Relaxed surfaces of SeNb4C2Cl2 (R3m)

Miller indices refer to the conventional cell with roughly a = 3.3 Å, c = 43.3 Å. A slab's termination, or an adsorbate's site, needn't be the most stable one. Unless it was free, the lattice is the bulk crystal's, which may come from another functional.

A (0001) slab (2 C, 2 Cl, 4 Nb and 1 Se atoms), relaxed in r2SCAN+rVV10:
9
Lattice="3.3964 0 0 -1.6982 2.9413 0 0 0 26.2363" pbc="T T F"
Cl 0 0 7.379
Nb 1.698 0.98 9.157
C 0 1.961 10.159
Nb 0 0 11.183
Se 1.698 0.98 13.118
Nb 0 0 15.053
C 0 1.961 16.078
Nb 1.698 0.98 17.08
Cl 0 0 18.858
